Relaxed surfaces of Ba6Ti4O15 (P4/nmm)

Miller indices refer to the conventional cell with roughly a = 5.6 Å, c = 22.5 Å. A slab's termination, or an adsorbate's site, needn't be the most stable one. Unless it was free, the lattice is the bulk crystal's, which may come from another functional.

A (001) slab with Ba2Ti4O11 beyond the crystal's formula (Ba44O116Ti32, net moment 3.5 μB), relaxed in r2SCAN+rVV10:
192
Lattice="5.604 0 0 0 11.2079 0 0 0 62.2256" pbc="T T F"
O 1.401 6.418 8.872
O 1.401 7.656 8.886
Ba 1.401 1.385 11.941
O 4.203 1.407 11.906
O 1.401 4.199 11.938
Ba 4.203 4.198 11.927
Ba 1.401 6.996 11.904
O 4.203 7.007 11.919
O 1.401 9.826 11.939
Ba 4.203 9.787 11.927
O 2.812 0.015 13.845
O 5.594 0.015 13.845
Ti 4.203 1.376 13.782
O 2.805 2.805 13.846
O 5.601 2.805 13.846
Ti 1.401 4.182 13.83
O 2.81 5.613 13.846
O 5.596 5.613 13.846
Ti 4.203 6.98 13.785
O 2.805 8.41 13.845
O 5.601 8.41 13.845
Ti 1.401 9.776 13.838
Ba 1.401 1.384 15.89
O 4.203 1.411 15.919
O 1.401 4.213 15.888
Ba 4.203 4.185 15.89
Ba 1.401 6.988 15.89
O 4.203 7.014 15.919
O 1.401 9.818 15.876
Ba 4.203 9.79 15.891
Ti 4.203 1.335 17.82
Ti 4.203 6.938 17.822
O 2.816 0.037 17.89
O 5.59 0.037 17.89
O 0.007 2.831 17.893
O 2.795 2.831 17.893
Ti 1.401 4.134 17.908
O 2.816 5.641 17.893
O 5.59 5.641 17.893
O 0.007 8.435 17.89
O 2.795 8.435 17.89
Ti 1.401 9.738 17.917
Ba 1.401 1.381 19.895
O 4.203 1.416 19.944
O 1.401 4.22 19.872
Ba 4.203 4.184 19.894
Ba 1.401 6.984 19.897
O 4.203 7.021 19.943
O 1.401 9.825 19.863
Ba 4.203 9.787 19.896
Ti 4.203 1.34 21.843
Ti 4.203 6.944 21.846
O 2.814 0.036 21.912
O 5.592 0.036 21.912
O 0.008 2.833 21.912
O 2.794 2.833 21.912
O 2.814 5.64 21.912
O 5.592 5.64 21.912
O 0.008 8.438 21.91
O 2.794 8.438 21.91
Ti 1.401 4.14 21.957
Ti 1.401 9.745 21.965
Ba 1.401 1.388 23.905
O 1.401 4.216 23.869
Ba 4.203 4.191 23.904
Ba 1.401 6.99 23.906
O 1.401 9.821 23.867
Ba 4.203 9.794 23.906
O 4.203 1.412 23.978
O 4.203 7.018 23.975
O 2.806 0.013 25.943
O 5.6 0.013 25.943
Ti 4.203 1.376 25.912
O 0.004 2.815 25.942
O 2.798 2.815 25.942
O 2.806 5.618 25.941
O 5.6 5.618 25.941
Ti 4.203 6.98 25.915
O 0.005 8.42 25.942
O 2.797 8.42 25.942
Ti 1.401 4.178 26.017
Ti 1.401 9.782 26.022
Ba 1.401 1.396 27.833
Ba 4.203 4.196 27.832
Ba 1.401 6.997 27.833
Ba 4.203 9.802 27.833
O 1.401 4.211 27.879
O 1.401 9.813 27.881
O 4.203 1.407 28.016
O 4.203 7.011 28.008
O 1.401 1.407 30.381
O 4.203 4.205 30.38
O 1.401 7.003 30.381
O 4.203 9.807 30.381
Ba 4.203 1.401 30.795
Ba 4.203 7.005 30.801
Ba 1.401 4.202 31.424
Ba 1.401 9.807 31.431
O 1.401 1.401 31.845
O 4.203 4.205 31.845
O 1.401 7.003 31.845
O 4.203 9.801 31.845
O 1.401 4.197 34.217
O 1.401 9.801 34.21
O 4.203 1.395 34.345
O 4.203 6.997 34.347
Ba 1.401 1.406 34.393
Ba 4.203 4.211 34.393
Ba 1.401 7.012 34.394
Ba 4.203 9.812 34.393
Ti 4.203 1.426 36.204
Ti 4.203 7.03 36.209
O 2.807 2.788 36.284
O 5.599 2.788 36.284
Ti 1.401 4.228 36.31
O 0.004 5.59 36.284
O 2.798 5.59 36.284
O 2.806 8.393 36.284
O 5.6 8.393 36.284
Ti 1.401 9.832 36.314
O 0.004 11.195 36.283
O 2.798 11.195 36.283
O 1.401 9.795 38.247
Ba 1.401 1.414 38.32
O 1.401 4.19 38.251
Ba 4.203 4.218 38.32
Ba 1.401 7.017 38.322
Ba 4.203 9.82 38.32
O 4.203 1.387 38.359
O 4.203 6.992 38.357
Ti 4.203 1.463 40.26
O 2.81 2.769 40.315
O 5.596 2.769 40.315
O 0.012 5.568 40.313
O 2.79 5.568 40.313
Ti 4.203 7.068 40.269
O 2.81 8.375 40.314
O 5.596 8.375 40.314
O 0.012 11.172 40.314
O 2.79 11.172 40.314
Ti 1.401 4.264 40.379
Ti 1.401 9.868 40.383
Ba 1.401 1.421 42.33
O 1.401 4.187 42.282
Ba 4.203 4.224 42.329
Ba 1.401 7.024 42.331
O 1.401 9.792 42.281
Ba 4.203 9.827 42.33
O 4.203 1.383 42.363
O 4.203 6.988 42.354
Ti 4.203 1.47 44.309
O 2.809 2.773 44.335
O 5.597 2.773 44.335
O 0.014 5.567 44.333
O 2.788 5.567 44.333
Ti 4.203 7.074 44.318
O 2.809 8.377 44.332
O 5.597 8.377 44.332
O 0.014 11.171 44.335
O 2.788 11.171 44.335
Ti 1.401 4.269 44.403
Ti 1.401 9.873 44.406
Ba 1.401 1.418 46.334
O 4.203 1.39 46.35
O 1.401 4.194 46.307
Ba 4.203 4.22 46.335
Ba 1.401 7.023 46.336
O 4.203 6.995 46.338
O 1.401 9.797 46.307
Ba 4.203 9.824 46.335
Ti 4.203 1.432 48.387
O 0.003 2.798 48.381
O 2.799 2.798 48.381
Ti 1.401 4.228 48.441
O 0.008 5.595 48.379
O 2.794 5.595 48.379
Ti 4.203 7.026 48.396
O 0.003 8.403 48.38
O 2.799 8.403 48.38
Ti 1.401 9.831 48.444
O 0.01 11.193 48.381
O 2.792 11.193 48.381
Ba 1.401 1.421 50.299
O 4.203 1.382 50.287
O 1.401 4.201 50.307
Ba 4.203 4.212 50.322
Ba 1.401 7.01 50.298
O 4.203 7.009 50.288
O 1.401 9.801 50.32
Ba 4.203 9.823 50.284
O 4.203 3.552 53.34
O 4.203 4.79 53.354

A (001) slab with Ba4O6 beyond the crystal's formula (Ba28O66Ti16), relaxed in r2SCAN+rVV10:
110
Lattice="7.9252 0 0 0 7.9252 0 0 0 42.3202" pbc="T T F"
O 1.297 0 8.641
O 2.154 0 9.853
Ba 0.04 1.93 9.908
Ba 0.04 5.996 9.908
O 5.895 0 9.99
Ba 3.992 1.973 9.962
O 1.977 3.963 9.964
O 5.955 3.963 9.971
Ba 3.992 5.952 9.962
O 0.012 0 11.835
Ti 2.003 3.963 11.799
Ti 5.995 3.963 11.837
O 3.91 0 11.865
Ti 5.967 0 11.872
O 1.969 1.984 11.9
O 5.931 1.983 11.9
O 3.941 3.963 11.902
O 7.921 3.963 11.932
O 1.969 5.941 11.9
O 5.931 5.943 11.9
Ti 1.992 0 12.059
O 1.962 0 13.877
O 5.94 0 13.916
Ba 4.001 1.991 13.938
Ba 7.899 1.99 13.939
Ba 4.001 5.935 13.938
Ba 7.899 5.936 13.939
O 1.981 3.963 14.028
O 5.938 3.963 13.981
Ti 1.991 3.963 15.881
O 3.939 0 15.951
Ti 5.967 0 16.018
O 7.916 0 15.956
O 1.973 1.983 15.982
O 5.937 1.974 15.963
O 0.007 3.963 15.987
O 3.939 3.963 15.99
Ti 5.956 3.963 15.985
O 1.973 5.943 15.982
O 5.937 5.951 15.963
Ti 2.001 0 16.096
O 1.976 0 17.924
Ba 0.003 2.014 17.878
Ba 3.967 2.014 17.876
O 5.941 3.963 17.922
Ba 0.003 5.911 17.878
Ba 3.967 5.911 17.876
O 5.937 0 17.951
O 1.979 3.963 18.193
O 4.014 1.986 20.427
O 7.875 1.985 20.428
O 4.014 5.939 20.427
O 7.875 5.94 20.428
Ba 1.983 3.963 20.805
Ba 5.944 0 21.014
Ba 5.944 3.963 21.306
Ba 1.98 0 21.515
O 4.013 1.978 21.892
O 7.874 1.976 21.893
O 4.013 5.947 21.892
O 7.874 5.949 21.893
O 1.984 0 24.127
O 5.947 0 24.398
Ba 3.96 1.948 24.443
Ba 7.921 1.949 24.444
O 1.987 3.963 24.396
O 5.951 3.963 24.37
Ba 3.96 5.977 24.443
Ba 7.921 5.976 24.444
Ti 1.961 3.963 26.224
O 0.023 0 26.33
O 3.955 0 26.333
Ti 5.932 0 26.335
O 1.99 1.98 26.338
Ti 5.921 3.963 26.302
O 1.99 5.945 26.338
Ti 1.971 0 26.439
O 5.95 1.988 26.357
O 0.024 3.963 26.37
O 3.972 3.963 26.364
O 5.95 5.937 26.357
O 1.982 0 28.292
O 5.95 0 28.339
Ba 3.989 1.973 28.381
Ba 7.887 1.972 28.382
O 2 3.963 28.443
O 5.948 3.963 28.404
Ba 3.989 5.952 28.381
Ba 7.887 5.953 28.382
Ti 1.97 3.963 30.262
O 0.021 0 30.419
O 3.967 0 30.388
O 1.993 1.979 30.42
O 5.957 1.98 30.42
Ti 5.921 3.963 30.448
O 1.993 5.947 30.42
O 5.957 5.945 30.42
Ti 1.959 0 30.521
Ti 5.893 0 30.483
O 0.053 3.963 30.456
O 3.951 3.963 30.486
O 5.933 0 32.349
O 5.992 3.963 32.331
O 1.985 0 32.356
Ba 3.922 2.033 32.412
Ba 7.896 1.989 32.358
Ba 3.922 5.892 32.412
Ba 7.896 5.936 32.358
O 1.808 3.963 32.467
O 2.666 3.963 33.679
